Relaxed structures from a DFT study of gaseous RuF2(CO); name: carbonyldifluororuthenium

They can include metastable forms and fragments. An ion may have rearranged or come apart. Learned potentials proposed many of the starting structures.

The neutral form of RuF2(CO) (1 C, 2 F, 1 O and 1 Ru atoms, triplet), relaxed in ωB97X-D3(BJ):
5
pbc="F F F"
Ru -0.798 0.283 -0.08
F -0.528 1.404 -1.588
F -1.558 -0.665 1.38
C 0.909 -0.321 0.09
O 1.975 -0.701 0.197

The cation of RuF2(CO) (1 C, 2 F, 1 O and 1 Ru atoms, charge +1, quartet), relaxed in ωB97X-D3(BJ):
5
pbc="F F F"
Ru -0.904 0.317 -0.073
F -0.639 1.19 -1.629
F -1.476 -0.45 1.456
C 0.986 -0.346 0.081
O 2.033 -0.712 0.164

The anion of RuF2(CO) (1 C, 2 F, 1 O and 1 Ru atoms, charge -1, doublet), relaxed in ωB97X-D3(BJ):
5
pbc="F F F"
Ru -0.679 0.361 0.058
F -0.56 1.68 -1.382
F -1.511 -0.573 1.562
C 0.859 -0.46 -0.075
O 1.89 -1.009 -0.164
